Relaxed structures from a DFT study of interstitial C near the interface of SiO2 on the polar faces of 4H-SiC

They can include metastable forms and reference structures, such as a clean host or a free molecule. Learned potentials proposed many of the starting structures, and made any amorphous part.

A periodic cell (C92H8O63Si120, charge +1, net moment 1 μB), relaxed in r2SCAN:
283
Lattice="11.0972 0 0 -0.4268 11.089 0 -0.8096 0.6209 25.9901" pbc="T T T"
C 4.049 4.609 0.496
C 3.078 7.532 0.617
C 8.005 1.092 0.731
C 4.931 1.644 0.66
C 0.938 5.269 0.715
C 6.149 6.792 0.67
C 8.256 9.023 0.684
C 10.858 0.092 0.759
C 1.887 2.355 0.755
C 10.028 3.046 0.772
C 7.037 3.868 0.772
C 9.166 6.06 0.792
C 0.169 8.27 0.797
C 2.337 10.518 0.769
C 5.401 10.163 0.85
Si 3.613 2.896 1.241
Si 2.708 5.782 1.18
Si 5.728 5.074 1.296
Si 7.836 7.306 1.342
Si 4.776 7.877 1.279
Si 7.182 10.415 1.311
Si 1.461 0.636 1.38
Si 6.603 2.174 1.364
Si 0.604 3.555 1.386
Si 8.74 4.307 1.381
Si -0.242 6.566 1.429
Si 1.874 8.783 1.357
Si 9.985 9.483 1.378
Si 4.381 0.046 1.461
Si 9.675 1.378 1.504
C 2.738 5.824 3.125
C 4.869 8.086 3.147
C 6.593 2.147 3.241
C 3.612 2.891 3.169
C 5.721 5.099 3.189
C 7.866 7.311 3.217
C 1.896 8.79 3.233
C 7.047 10.321 3.199
C 1.466 0.657 3.261
C 9.607 1.384 3.333
C 0.617 3.598 3.262
C 8.733 4.348 3.252
C -0.232 6.56 3.28
C 9.995 9.512 3.256
C 4.018 11.05 3.293
Si 2.333 4.114 3.837
Si 4.438 6.328 3.813
Si 6.592 8.568 3.814
Si 6.173 0.435 3.883
Si 3.163 1.188 3.895
Si 0.211 1.889 3.932
Si 8.3 2.629 3.897
Si 5.302 3.379 3.855
Si 10.441 4.834 3.894
Si 7.434 5.584 3.852
Si 1.484 7.057 3.857
Si 9.575 7.794 3.888
Si 3.59 9.302 3.865
Si 0.613 10.017 3.889
Si 8.741 10.75 3.918
C 5.307 3.377 5.748
C 2.339 4.121 5.74
C 7.438 5.591 5.738
C 4.45 6.346 5.713
C 1.486 7.067 5.746
C 6.581 8.563 5.715
C 6.168 0.415 5.761
C 3.175 1.173 5.779
C 0.199 1.893 5.8
C 8.295 2.628 5.772
C 10.439 4.844 5.769
C 9.578 7.803 5.766
C 3.605 9.297 5.752
C 0.618 10.025 5.777
C 8.724 10.752 5.786
Si 1.474 0.664 6.422
Si 9.576 1.394 6.4
Si 6.584 2.137 6.391
Si 3.608 2.893 6.406
Si 0.635 3.626 6.394
Si 8.724 4.358 6.38
Si 5.726 5.11 6.363
Si 2.757 5.842 6.387
Si -0.223 6.573 6.379
Si 7.858 7.324 6.362
Si 4.881 8.065 6.373
Si 1.903 8.792 6.396
Si 10.008 9.525 6.41
Si 7.012 10.273 6.402
Si 4.032 11.022 6.401
C 5.722 5.114 8.243
C -0.217 6.582 8.25
C 7.857 7.334 8.235
C 1.474 0.669 8.302
C 9.574 1.392 8.265
C 6.578 2.128 8.266
C 3.61 2.887 8.295
C 0.64 3.629 8.265
C 8.727 4.359 8.251
C 2.757 5.843 8.28
C 4.884 8.064 8.264
C 1.905 8.797 8.281
C 10.008 9.534 8.287
C 7.011 10.278 8.288
C 4.031 11.02 8.29
Si 6.989 3.86 8.848
Si 9.158 6.116 8.836
Si 7.871 0.918 8.927
Si 1.906 2.402 8.939
Si 10.035 3.109 8.864
Si 4.031 4.611 8.929
Si 1.05 5.348 8.921
Si 6.161 6.833 8.897
Si 3.186 7.567 8.925
Si 0.195 8.301 8.913
Si 8.293 9.045 8.914
Si 5.306 9.784 8.931
Si 2.328 10.522 8.928
Si -0.669 11.266 8.923
Si 4.879 1.652 8.952
C 10.047 3.099 10.721
C 6.981 3.852 10.696
C 9.158 6.123 10.682
C 7.875 0.925 10.833
C 1.904 2.412 10.84
C 4.035 4.613 10.832
C 1.048 5.347 10.827
C 6.163 6.833 10.791
C 3.19 7.571 10.828
C 0.191 8.298 10.799
C 8.293 9.047 10.805
C 5.307 9.786 10.831
C 2.324 10.526 10.811
C -0.672 11.277 10.809
C 4.877 1.652 10.875
Si 8.728 4.358 11.118
Si 1.469 0.677 11.424
Si 5.768 5.096 11.405
Si -0.261 6.565 11.413
Si 7.878 7.302 11.404
Si 1.893 8.802 11.434
Si 10.01 9.545 11.412
Si 9.583 1.429 11.467
Si 6.603 2.167 11.465
Si 3.598 2.904 11.513
Si 0.6 3.626 11.471
Si 2.761 5.848 11.469
Si 4.898 8.063 11.477
Si 7.017 10.282 11.453
Si 4.019 11 11.491
C 8.735 4.343 12.841
C 1.475 0.681 13.278
C 5.812 5.085 13.283
C -0.289 6.538 13.313
C 7.897 7.275 13.3
C 1.874 8.8 13.307
C 10.013 9.563 13.28
C 7.018 10.283 13.339
C 9.582 1.458 13.442
C 6.617 2.18 13.396
C 0.562 3.631 13.421
C 2.78 5.864 13.372
C 4.916 8.059 13.418
C 4.017 10.983 13.409
C 3.58 2.924 13.473
Si 7.633 5.443 13.817
Si 8.352 2.884 13.9
Si 10.192 4.798 13.869
Si 4.551 6.303 13.939
Si 1.417 7.077 13.914
Si 9.592 7.82 13.867
Si 0.615 10.05 13.904
Si 8.726 10.784 13.943
Si 6.166 0.43 13.976
Si 3.162 1.15 13.976
Si 0.225 1.879 14.005
Si 5.345 3.417 13.978
Si 6.658 8.532 13.981
Si 3.553 9.221 14.048
Si 2.245 4.199 14.056
C 8.715 4.413 15.165
H 1.255 7.15 15.36
O 9.533 7.957 15.498
O 6.049 0.427 15.592
O 2.962 1.03 15.607
O 5.506 3.63 15.61
O 4.789 6.171 15.568
O 6.984 8.576 15.613
O 0.668 10.22 15.55
O 8.73 10.534 15.575
O 0.437 1.671 15.664
O 1.996 4.486 15.672
O 3.323 8.95 15.665
Si 8.482 9.024 16.146
Si 1.535 0.553 16.237
H 8.695 4.456 16.251
Si 5.185 4.921 16.536
Si 6.225 0.757 17.149
H 10.421 1.781 17.062
Si 2.399 5.141 17.108
O 2.441 6.757 17.108
Si 3.073 8.255 17.127
O 7.454 1.796 17.291
O 3.879 4.578 17.427
O 6.278 5.291 17.662
O 8.751 8.987 17.714
O 1.655 0.429 17.839
O 4.894 1.471 17.752
O 4.533 8.197 17.805
O 10.031 1.561 17.92
O 6.08 10.422 17.885
O 2.08 9.112 18.08
Si 8.619 2.177 18.346
O 1.495 4.585 18.33
O 8.728 3.798 18.491
Si 5.577 9.08 18.649
O 8.956 6.504 18.687
Si 8.386 8.003 18.938
Si 1.477 10.337 18.95
O 6.774 8.071 19.049
Si 4.566 2.23 19.148
O 3.001 2.607 19.283
Si 5.893 5.052 19.26
O 5.497 3.497 19.427
Si 8.712 5.095 19.463
Si 1.887 3.706 19.646
O 8.185 1.472 19.739
H 4.845 5.948 19.74
O 0.061 10.039 19.663
O 4.865 9.564 20.008
O 7.245 5.243 20.134
O 0.538 2.993 20.195
O 2.506 10.676 20.181
O 4.973 1.175 20.299
O 9.034 8.604 20.279
O 9.821 4.885 20.616
Si 4.059 10.779 20.675
Si 10.076 9.711 20.813
O 2.434 4.662 20.872
Si 8.679 1.202 21.241
Si -0.51 3.618 21.273
O 9.24 11.005 21.319
O 9.526 2.5 21.721
O 1.036 6.708 21.741
O -0.263 9.031 22.08
O 7.343 1.014 22.158
Si 1.644 5.257 22.157
O 4.519 10.706 22.24
O 0.404 4.231 22.489
Si 0.139 7.623 22.727
Si 5.655 11.569 23.026
O 9.916 6.768 23.168
O 2.522 5.516 23.497
O 5.282 1.569 23.892
O 8.826 4.437 24.092
O 1.041 7.871 24.058
O 4.014 3.645 24.203
O 3.827 7.909 24.227
O 6.293 10.682 24.207
O 9.778 1.992 24.309
O 5.131 5.86 24.303
O 6.61 8.237 24.275
O 2.386 10.002 24.334
O 0.031 11.198 24.349
O 2.675 1.477 24.363
O 8.78 10.294 24.351
Si 9.569 5.863 24.45
Si 3.661 5.139 24.581
Si 2.379 8.434 24.746
Si 4.084 2.167 24.758
Si 5.3 7.397 24.78
Si 7.348 9.64 24.803
Si 1.532 11.238 24.906
Si 9.659 11.589 24.881
Si 8.829 3.103 25.032
H 4.911 9.668 25.032
O 7.471 2.14 25.338
O -0.122 5.647 25.279
O 8.525 6.759 25.333
H 1 2.991 25.649
H 6.251 4.467 25.668
H -0.652 8.846 25.693
C 4.37 9.857 25.941

A periodic cell (C92H8O63Si120), relaxed in r2SCAN:
283
Lattice="11.0972 0 0 -0.4268 11.089 0 -0.8096 0.6209 25.9901" pbc="T T T"
C 4.045 4.649 0.512
C 3.142 7.649 0.608
C 4.911 1.667 0.721
C 0.95 5.319 0.719
C 6.125 6.904 0.691
C 8.252 9.057 0.697
C 2.307 10.576 0.738
C 10.831 0.137 0.767
C 7.949 1.067 0.808
C 1.872 2.403 0.758
C 9.994 3.072 0.793
C 7.014 3.915 0.795
C 9.162 6.092 0.806
C 0.164 8.311 0.795
C 5.34 9.907 0.762
Si 3.611 2.924 1.24
Si 2.738 5.867 1.155
Si 5.713 5.157 1.297
Si 7.829 7.345 1.342
Si 4.832 8.136 1.286
Si 1.876 8.839 1.332
Si 1.445 0.682 1.369
Si 6.568 2.207 1.393
Si 0.591 3.598 1.38
Si 8.72 4.341 1.394
Si -0.244 6.606 1.426
Si 9.97 9.522 1.372
Si 7.072 10.339 1.369
Si 3.96 11.112 1.416
Si 9.632 1.394 1.52
C 2.738 5.865 3.118
C 3.606 2.919 3.177
C 5.716 5.135 3.199
C 7.863 7.338 3.229
C 4.869 8.114 3.186
C 1.894 8.824 3.225
C 7.041 10.329 3.249
C 1.461 0.686 3.257
C 6.588 2.175 3.271
C 0.609 3.628 3.263
C 8.726 4.377 3.267
C -0.233 6.59 3.283
C 9.99 9.54 3.258
C 4.025 11.047 3.272
C 9.599 1.409 3.351
Si 2.33 4.148 3.824
Si 4.438 6.369 3.809
Si 1.485 7.09 3.845
Si 6.582 8.584 3.847
Si 6.166 0.452 3.887
Si 3.169 1.204 3.871
Si 0.208 1.916 3.928
Si 8.293 2.655 3.907
Si 5.295 3.41 3.856
Si 10.436 4.863 3.892
Si 7.427 5.613 3.856
Si 9.571 7.822 3.887
Si 3.592 9.32 3.872
Si 0.611 10.044 3.879
Si 8.734 10.772 3.926
C 2.335 4.144 5.738
C 7.435 5.611 5.749
C 4.446 6.365 5.72
C 1.484 7.089 5.744
C 6.58 8.577 5.744
C 6.163 0.432 5.771
C 3.177 1.188 5.769
C 0.198 1.914 5.802
C 8.293 2.648 5.785
C 5.304 3.399 5.755
C 10.436 4.865 5.772
C 9.576 7.823 5.771
C 3.6 9.316 5.765
C 0.616 10.044 5.776
C 8.724 10.771 5.798
Si 1.475 0.682 6.411
Si 9.577 1.413 6.4
Si 6.579 2.156 6.389
Si 3.604 2.911 6.394
Si 0.634 3.646 6.388
Si 8.722 4.378 6.381
Si 5.721 5.13 6.364
Si 2.755 5.862 6.381
Si -0.224 6.593 6.374
Si 7.858 7.34 6.369
Si 4.876 8.081 6.379
Si 1.899 8.811 6.393
Si 10.007 9.544 6.408
Si 7.011 10.291 6.406
Si 4.029 11.039 6.4
C 5.721 5.126 8.248
C 7.858 7.345 8.245
C 1.474 0.682 8.299
C 9.573 1.405 8.27
C 6.576 2.14 8.27
C 3.607 2.899 8.292
C 0.639 3.642 8.265
C 8.726 4.372 8.257
C 2.755 5.856 8.281
C -0.218 6.595 8.251
C 4.881 8.076 8.272
C 1.901 8.808 8.284
C 10.008 9.546 8.29
C 7.01 10.291 8.295
C 4.029 11.032 8.294
Si 6.987 3.872 8.847
Si 9.158 6.126 8.837
Si 7.87 0.93 8.926
Si 4.877 1.664 8.947
Si 1.904 2.413 8.932
Si 10.035 3.12 8.862
Si 4.029 4.622 8.925
Si 1.049 5.36 8.917
Si 6.16 6.843 8.897
Si 3.184 7.577 8.923
Si 0.193 8.312 8.91
Si 8.293 9.057 8.913
Si 5.304 9.795 8.93
Si 2.326 10.534 8.923
Si -0.669 11.278 8.919
C 10.047 3.104 10.722
C 6.981 3.857 10.698
C 9.159 6.127 10.686
C 7.875 0.93 10.835
C 1.903 2.418 10.837
C 4.034 4.618 10.832
C 1.049 5.352 10.827
C 6.163 6.837 10.794
C 3.19 7.575 10.829
C 0.189 8.303 10.799
C 8.293 9.052 10.806
C 5.306 9.791 10.833
C 2.323 10.531 10.808
C -0.672 11.282 10.809
C 4.876 1.659 10.874
Si 8.728 4.363 11.117
Si 1.469 0.682 11.418
Si 5.768 5.1 11.402
Si -0.261 6.569 11.409
Si 7.879 7.306 11.402
Si 1.892 8.806 11.426
Si 10.009 9.55 11.408
Si 9.583 1.433 11.466
Si 6.602 2.171 11.462
Si 3.597 2.908 11.509
Si 0.6 3.631 11.466
Si 2.761 5.852 11.466
Si 4.899 8.066 11.473
Si 7.018 10.285 11.451
Si 4.018 11.005 11.484
C 8.735 4.342 12.841
C 1.476 0.68 13.273
C 5.813 5.082 13.282
C -0.288 6.537 13.31
C 7.898 7.274 13.298
C 1.874 8.799 13.298
C 10.013 9.562 13.277
C 7.021 10.28 13.337
C 9.582 1.456 13.446
C 6.617 2.177 13.395
C 0.562 3.63 13.417
C 2.78 5.862 13.373
C 4.918 8.055 13.415
C 4.016 10.982 13.402
C 3.58 2.922 13.47
Si 7.633 5.442 13.815
Si 8.353 2.882 13.899
Si 10.192 4.797 13.867
Si 4.552 6.299 13.938
Si 1.417 7.077 13.909
Si 9.594 7.818 13.863
Si 0.615 10.047 13.893
Si 8.727 10.779 13.948
Si 6.166 0.425 13.967
Si 3.163 1.147 13.971
Si 0.227 1.878 13.998
Si 5.345 3.413 13.974
Si 6.66 8.529 13.978
Si 3.554 9.217 14.032
Si 2.244 4.195 14.052
C 8.717 4.412 15.166
H 1.253 7.154 15.356
O 9.539 7.947 15.494
O 0.665 10.21 15.539
O 6.051 0.402 15.58
O 2.962 1.017 15.603
O 5.51 3.617 15.605
O 4.79 6.154 15.568
O 6.988 8.562 15.611
O 3.319 8.931 15.643
O 8.732 10.517 15.581
O 0.445 1.667 15.656
O 1.99 4.465 15.67
Si 1.534 0.539 16.228
Si 8.486 9.005 16.15
H 8.697 4.453 16.252
Si 5.184 4.903 16.536
H 10.43 1.786 17.017
Si 6.232 0.719 17.138
Si 2.395 5.11 17.11
O 2.435 6.726 17.097
Si 3.093 8.214 17.096
O 7.46 1.758 17.279
O 3.878 4.552 17.422
O 4.897 1.433 17.73
O 6.275 5.256 17.669
O 4.574 8.123 17.723
O 8.754 8.94 17.718
O 1.216 11.48 17.826
O 10.046 1.54 17.872
O 6.092 10.377 17.858
O 2.128 9.087 18.054
Si 8.634 2.127 18.33
O 1.499 4.549 18.333
O 8.722 3.747 18.497
Si 5.578 9.023 18.599
O 8.949 6.448 18.691
Si 8.389 7.952 18.943
Si 1.47 10.286 18.92
O 6.777 8.035 19.046
Si 4.56 2.174 19.135
O 2.995 2.552 19.25
Si 5.887 4.998 19.266
O 5.491 3.441 19.42
Si 8.708 5.04 19.476
Si 1.884 3.647 19.642
O 0.057 9.92 19.597
O 8.227 1.378 19.704
H 4.838 5.892 19.746
O 4.78 9.487 19.905
O 7.238 5.19 20.139
O 0.525 2.939 20.172
O 2.462 10.646 20.166
O 4.967 1.096 20.261
O 9.041 8.533 20.29
O 9.813 4.821 20.628
Si 4.024 10.702 20.626
Si -0.978 9.621 20.8
O 2.445 4.57 20.877
Si 8.713 1.097 21.211
Si -0.514 3.546 21.274
O 9.322 10.94 21.285
O 9.519 2.421 21.699
O 1.075 6.606 21.767
O -0.185 8.952 22.047
O 7.376 0.817 22.084
Si 1.669 5.149 22.185
O 4.511 10.563 22.161
O 0.407 4.14 22.488
Si 0.207 7.558 22.744
Si 5.603 11.516 22.91
O 9.95 6.754 23.178
O 5.219 1.687 23.473
O 2.565 5.358 23.511
O 8.769 4.474 24.119
O 1.135 7.798 24.055
O 2.235 10.062 24.249
O 6.122 10.677 24.202
O 2.583 1.594 24.296
O 9.702 2.053 24.317
O 5.062 5.974 24.324
O 3.904 8.186 24.257
O 6.638 8.268 24.289
O 8.663 10.407 24.339
O -0.044 11.276 24.343
O 4.188 3.59 24.4
Si 9.557 5.878 24.47
Si 3.709 5.071 24.629
Si 4.132 1.979 24.697
Si 2.398 8.542 24.738
Si 5.282 7.51 24.809
Si 7.26 9.708 24.818
Si 1.481 11.332 24.861
Si 9.593 11.655 24.89
Si 8.751 3.138 25.063
O -0.131 5.648 25.289
O 8.538 6.797 25.347
O 7.404 2.145 25.375
H 5.741 0.866 25.535
C 4.392 11.384 25.607
H 0.998 3.035 25.651
H 6.227 4.494 25.692
H -0.667 8.887 25.69

A periodic cell (C92H8O63Si120, charge -1, net moment 1 μB), relaxed in r2SCAN:
283
Lattice="11.0972 0 0 -0.4268 11.089 0 -0.8096 0.6209 25.9901" pbc="T T T"
C 4.068 4.579 0.51
C 4.957 1.586 0.651
C 0.973 5.267 0.734
C 6.141 6.808 0.736
C 3.172 7.586 0.655
C 10.87 0.097 0.817
C 7.985 0.994 0.794
C 1.901 2.342 0.773
C 10.022 3.026 0.819
C 7.044 3.846 0.802
C 9.181 6.038 0.83
C 0.187 8.263 0.821
C 8.279 8.999 0.762
C 5.4 9.762 0.801
C 2.34 10.517 0.764
Si 3.644 2.847 1.234
Si 2.763 5.808 1.177
Si 5.743 5.085 1.31
Si 7.855 7.312 1.348
Si 4.077 10.982 1.339
Si 1.477 0.621 1.394
Si 6.616 2.127 1.364
Si 0.618 3.545 1.393
Si 8.745 4.291 1.409
Si -0.226 6.559 1.438
Si 4.894 8.039 1.359
Si 1.898 8.783 1.355
Si 9.967 9.465 1.379
Si 7.095 10.269 1.37
Si 9.655 1.336 1.532
C 2.762 5.805 3.139
C 3.636 2.858 3.173
C 5.736 5.071 3.217
C 4.888 8.037 3.247
C 1.917 8.773 3.249
C 4.061 10.99 3.239
C 1.491 0.635 3.28
C 6.608 2.115 3.258
C 0.634 3.578 3.277
C 8.745 4.325 3.285
C -0.212 6.541 3.3
C 7.881 7.281 3.255
C 10.018 9.492 3.285
C 7.063 10.285 3.276
C 9.62 1.361 3.369
Si 2.356 4.089 3.828
Si 4.459 6.305 3.836
Si 6.188 0.394 3.883
Si 3.207 1.137 3.857
Si 0.23 1.865 3.935
Si 8.311 2.602 3.908
Si 5.322 3.35 3.854
Si 10.456 4.814 3.899
Si 7.447 5.565 3.867
Si 1.506 7.039 3.856
Si 9.587 7.777 3.896
Si 6.609 8.537 3.861
Si 3.619 9.273 3.874
Si 0.63 9.993 3.892
Si 8.754 10.72 3.935
C 2.354 4.098 5.747
C 4.462 6.315 5.746
C 6.177 0.394 5.78
C 3.199 1.145 5.77
C 0.215 1.873 5.814
C 8.305 2.606 5.793
C 5.322 3.354 5.761
C 10.452 4.824 5.785
C 7.449 5.568 5.766
C 1.502 7.046 5.76
C 9.593 7.781 5.787
C 6.598 8.536 5.764
C 3.617 9.279 5.776
C 0.634 10.004 5.793
C 8.741 10.731 5.815
Si 1.494 0.643 6.412
Si 9.591 1.373 6.403
Si 6.593 2.114 6.393
Si 3.623 2.866 6.394
Si 0.65 3.605 6.391
Si 8.735 4.337 6.385
Si 5.737 5.085 6.373
Si 2.771 5.818 6.391
Si -0.209 6.554 6.38
Si 7.873 7.301 6.377
Si 4.893 8.041 6.383
Si 1.917 8.773 6.399
Si 10.023 9.505 6.415
Si 7.026 10.253 6.41
Si 4.046 11.001 6.403
C 1.486 0.653 8.306
C 9.584 1.377 8.278
C 6.587 2.112 8.279
C 3.619 2.868 8.299
C 0.65 3.613 8.274
C 8.737 4.342 8.268
C 5.731 5.095 8.262
C 2.764 5.825 8.294
C -0.207 6.565 8.262
C 7.868 7.315 8.257
C 4.891 8.047 8.283
C 1.913 8.779 8.294
C 10.018 9.517 8.302
C 7.02 10.264 8.305
C 4.04 11.004 8.303
Si 9.167 6.1 8.843
Si 7.879 0.903 8.929
Si 1.915 2.386 8.934
Si 10.044 3.094 8.864
Si 6.997 3.844 8.853
Si 4.038 4.593 8.93
Si 1.057 5.333 8.922
Si 6.169 6.817 8.903
Si 3.193 7.55 8.929
Si 0.203 8.284 8.915
Si 8.302 9.03 8.917
Si 5.313 9.768 8.934
Si 2.337 10.506 8.926
Si -0.658 11.25 8.919
Si 4.887 1.637 8.952
C 10.051 3.089 10.727
C 6.984 3.841 10.706
C 9.162 6.112 10.695
C 7.877 0.915 10.84
C 1.909 2.402 10.842
C 4.038 4.601 10.841
C 1.051 5.338 10.834
C 6.166 6.823 10.804
C 3.193 7.56 10.837
C 0.194 8.286 10.808
C 8.296 9.035 10.813
C 5.309 9.776 10.84
C 2.328 10.514 10.815
C -0.667 11.265 10.812
C 4.88 1.643 10.884
Si 8.732 4.347 11.119
Si 1.474 0.666 11.416
Si 5.77 5.087 11.406
Si -0.259 6.555 11.416
Si 7.881 7.293 11.409
Si 1.896 8.792 11.432
Si 10.012 9.533 11.41
Si 9.586 1.418 11.461
Si 6.605 2.158 11.467
Si 3.601 2.893 11.515
Si 0.605 3.618 11.463
Si 2.764 5.837 11.468
Si 4.9 8.056 11.479
Si 7.021 10.271 11.451
Si 4.021 10.991 11.491
C 8.734 4.337 12.844
C 1.475 0.673 13.27
C 5.81 5.083 13.287
C -0.292 6.534 13.322
C 7.895 7.27 13.31
C 1.871 8.796 13.306
C 10.008 9.554 13.28
C 7.019 10.277 13.337
C 9.58 1.451 13.436
C 6.615 2.177 13.403
C 0.562 3.629 13.41
C 2.778 5.859 13.374
C 4.91 8.06 13.425
C 4.015 10.98 13.413
C 3.578 2.919 13.485
Si 7.632 5.436 13.82
Si 8.353 2.877 13.9
Si 10.192 4.791 13.868
Si 4.547 6.305 13.937
Si 1.415 7.074 13.911
Si 9.588 7.816 13.878
Si 0.607 10.044 13.892
Si 8.725 10.778 13.941
Si 6.168 0.423 13.971
Si 3.157 1.142 13.979
Si 0.224 1.877 13.974
Si 5.344 3.419 13.983
Si 6.654 8.53 13.984
Si 2.24 4.197 14.053
Si 3.545 9.223 14.05
C 8.72 4.405 15.168
H 1.25 7.155 15.356
O 9.522 7.96 15.512
O 0.632 10.218 15.537
O 6.075 0.401 15.583
O 2.938 1.004 15.608
O 0.435 1.688 15.627
O 5.515 3.661 15.61
O 4.778 6.192 15.568
O 6.973 8.58 15.619
O 8.727 10.533 15.573
O 1.968 4.497 15.665
O 3.286 8.975 15.668
Si 1.495 0.551 16.219
Si 8.469 9.029 16.155
H 8.7 4.451 16.254
Si 5.17 4.945 16.537
H 10.434 1.937 16.924
Si 6.198 0.82 17.125
Si 2.372 5.165 17.096
O 2.418 6.778 17.093
Si 3.008 8.291 17.131
O 7.464 1.815 17.26
O 3.852 4.596 17.407
O 4.874 1.657 17.567
O 6.244 5.333 17.672
O 8.709 9.017 17.727
O 1.554 0.434 17.818
O 10.069 1.726 17.795
O 4.46 8.258 17.823
O 5.954 10.507 17.936
O 1.964 9.118 18.06
Si 8.643 2.237 18.289
O 1.459 4.635 18.317
O 8.672 3.86 18.476
O 8.886 6.556 18.708
Si 5.489 9.141 18.688
Si 1.345 10.346 18.935
Si 4.514 2.299 19.015
O 6.705 8.142 19.048
Si 8.318 8.056 18.967
O 2.949 2.647 19.209
Si 5.853 5.094 19.273
O 5.431 3.546 19.42
Si 8.67 5.136 19.476
Si 1.852 3.746 19.632
O 8.309 1.468 19.656
H 4.811 6.003 19.738
O -0.055 10.064 19.684
O 4.955 1.131 20.008
O 4.745 9.564 20.049
O 2.385 10.732 20.119
O 0.505 3.035 20.172
O 7.202 5.271 20.15
O 8.948 8.643 20.314
O 9.798 4.921 20.604
Si 3.934 10.85 20.587
O 2.419 4.687 20.853
Si 9.988 9.738 20.885
Si 8.629 1.271 21.221
Si -0.527 3.656 21.274
O 9.145 11.032 21.384
O 9.519 2.538 21.712
O 1.052 6.731 21.774
O 7.177 1.343 21.941
O -0.308 9.018 22.103
O 4.262 11.015 22.14
Si 1.656 5.273 22.174
O 0.404 4.253 22.474
Si 0.136 7.622 22.78
Si 5.629 11.622 22.828
O 9.93 6.735 23.192
O 6.478 10.379 23.294
O 2.556 5.465 23.5
O 5.393 1.502 23.953
O 8.808 4.428 24.13
O 1.048 7.84 24.104
O 4.095 3.614 24.207
O 3.829 7.988 24.263
O 2.293 10.002 24.316
O 2.704 1.456 24.353
O 9.822 2.05 24.355
O 5.107 5.909 24.354
O 6.618 8.197 24.36
O -0.046 11.201 24.383
Si 9.572 5.843 24.489
O 8.514 10.497 24.525
Si 3.699 5.105 24.606
H 4.401 10.364 24.602
Si 4.141 2.117 24.755
Si 2.38 8.463 24.789
Si 6.927 9.815 24.804
Si 5.281 7.461 24.853
Si 1.478 11.249 24.904
Si 9.577 11.619 24.943
Si 8.818 3.094 25.081
O -0.105 5.612 25.296
O 7.509 2.06 25.379
O 8.55 6.731 25.375
C 5.116 10.28 25.406
H 1.004 2.966 25.667
H 6.268 4.464 25.697
H -0.662 8.845 25.715
